Relaxed crystal structures

NaCrTiO4 (Pnma), relaxed in r2SCAN+U:
{"group": "Pnma", "cell": {"a": 9.072, "b": 2.945, "c": 10.722}, "sites": [["Na", "4c", 0.758, 0.25, 0.656], ["Ti", "4c", 0.4095, 0.25, 0.1054], ["Cr", "4c", 0.4422, 0.25, 0.6092], ["O", "4c", 0.2083, 0.25, 0.1498], ["O", "4c", 0.1141, 0.25, 0.4838], ["O", "4c", 0.523, 0.25, 0.7883], ["O", "4c", 0.4217, 0.25, 0.4269]]}

Na2LaTi2RuO9 (P-3c1), relaxed in r2SCAN+U:
{"group": "P-3c1", "cell": {"a": 5.448, "c": 13.279}, "sites": [["Na", "4d", "1/3", "2/3", 0.0818], ["La", "2a", 0, 0, 0.25], ["Ti", "4d", "1/3", "2/3", 0.3356], ["Ru", "2b", 0, 0, 0], ["O", "6f", 0.4485, 0, 0.25], ["O", "12g", 0.1028, 0.3241, 0.9137]]}

LiZnTiRuO6 (R3), relaxed in r2SCAN+U:
{"group": "R3", "cell": {"a": 5.091, "c": 13.477}, "sites": [["Ru", "3a", 0, 0, 0.988], ["Ti", "3a", 0, 0, 0.4901], ["Zn", "3a", 0, 0, 0.2701], ["Li", "3a", 0, 0, 0.7732], ["O", "9b", 0.0495, 0.3398, 0.06], ["O", "9b", 0.6586, 0.9579, 0.5609]]}

Sr3Ti2TcO9 (C2/c), relaxed in r2SCAN+U:
{"group": "C2/c", "cell": {"a": 9.627, "b": 5.541, "c": 13.61, "beta": 90.3}, "sites": [["Tc", "4a", 0, 0, 0], ["Ti", "8f", 0.6668, 0.0006, 0.1675], ["Sr", "4e", 0, 0.0013, 0.25], ["Sr", "8f", 0.3334, 0.0002, 0.0838], ["O", "8f", 0.091, 0.7729, 0.0937], ["O", "8f", 0.0778, 0.2775, 0.0753], ["O", "8f", 0.832, 0.0055, 0.0846], ["O", "8f", 0.7437, 0.7264, 0.2412], ["O", "4e", 0, 0.4946, 0.25]]}

Sr3Ti2TcO9 (C2/m), relaxed in r2SCAN+U:
{"group": "I2/m", "cell": {"a": 5.54, "b": 7.882, "c": 16.627, "beta": 90.02}, "sites": [["Tc", "4i", -0.0003, 0, 0.3332], ["Ti", "2a", 0, 0, 0], ["Ti", "2b", 0, 0.5, 0], ["Ti", "4i", 0.5008, 0, 0.166], ["Sr", "4h", 0.5, 0.2481, 0], ["Sr", "8j", 0.0009, 0.249, 0.1658], ["O", "4g", 0, 0.2491, 0], ["O", "8j", -0.0002, 0.2526, 0.334], ["O", "4i", 0.2274, 0, 0.0907], ["O", "4i", 0.7274, 0, 0.0754], ["O", "4i", 0.2266, 0, 0.4264], ["O", "4i", 0.774, 0, 0.2403], ["O", "4i", 0.7202, 0, 0.4088], ["O", "4i", 0.2771, 0, 0.2572]]}

Sr6ZrTi3Tc2O18 (C2/m), relaxed in r2SCAN+U:
{"group": "I2/m", "cell": {"a": 5.58, "b": 7.973, "c": 16.777, "beta": 90.02}, "sites": [["Tc", "4i", -0.0028, 0, 0.331], ["Ti", "2a", 0, 0, 0], ["Zr", "2b", 0, 0.5, 0], ["Ti", "4i", 0.5022, 0, 0.1663], ["Sr", "4h", 0.5, 0.24, 0], ["Sr", "8j", 0.004, 0.2454, 0.1684], ["O", "4g", 0, 0.2413, 0], ["O", "8j", -0.0009, 0.2525, 0.3325], ["O", "4i", 0.2277, 0, 0.0913], ["O", "4i", 0.7241, 0, 0.0742], ["O", "4i", 0.2026, 0, 0.4272], ["O", "4i", 0.7808, 0, 0.236], ["O", "4i", 0.7115, 0, 0.3999], ["O", "4i", 0.283, 0, 0.2575]]}

Sr6ZrTi3Tc2O18 (P21/c), relaxed in r2SCAN+U:
{"group": "P2_1/n", "cell": {"a": 5.618, "b": 16.813, "c": 7.906, "beta": 90.04}, "sites": [["Ti", "2a", 0, 0, 0], ["Zr", "2d", 0, 0, 0.5], ["Tc", "4e", 0.0009, 0.3307, -0.0005], ["Ti", "4e", -0.0002, 0.3342, 0.4995], ["Sr", "4e", 0.9984, 0.171, 0.245], ["Sr", "4e", 0.9985, 0.5029, 0.2583], ["Sr", "4e", 0.9984, 0.8338, 0.2472], ["O", "4e", 0.2608, 0.0794, 0.9793], ["O", "4e", 0.7581, 0.0862, 0.0219], ["O", "4e", 0.0457, 0.9985, 0.2409], ["O", "4e", 0.2622, 0.4081, 0.9745], ["O", "4e", 0.7726, 0.4192, 0.0239], ["O", "4e", 0.735, 0.2514, 0.0211], ["O", "4e", 0.2396, 0.2426, 0.9787], ["O", "4e", 0.0425, 0.3318, 0.2527], ["O", "4e", 0.9579, 0.3329, 0.7471]]}

Sr6ZrTi3Tc2O18 (I4), relaxed in r2SCAN+U:
{"group": "I4", "cell": {"a": 5.571, "c": 23.965}, "sites": [["Tc", "2a", 0, 0, 0], ["Zr", "2a", 0, 0, 0.1697], ["Ti", "2a", 0, 0, 0.3372], ["Tc", "2a", 0, 0, 0.5017], ["Ti", "2a", 0, 0, 0.6693], ["Ti", "2a", 0, 0, 0.8351], ["Sr", "4b", 0, 0.5, 0.0839], ["Sr", "4b", 0, 0.5, 0.256], ["Sr", "4b", 0, 0.5, 0.4166], ["O", "2a", 0, 0, 0.0834], ["O", "2a", 0, 0, 0.256], ["O", "2a", 0, 0, 0.4179], ["O", "2a", 0, 0, 0.5863], ["O", "2a", 0, 0, 0.7535], ["O", "2a", 0, 0, 0.9165], ["O", "8c", 0.2175, 0.2825, 0.0009], ["O", "8c", 0.3077, 0.2086, 0.1697], ["O", "8c", 0.236, 0.2639, 0.3362]]}
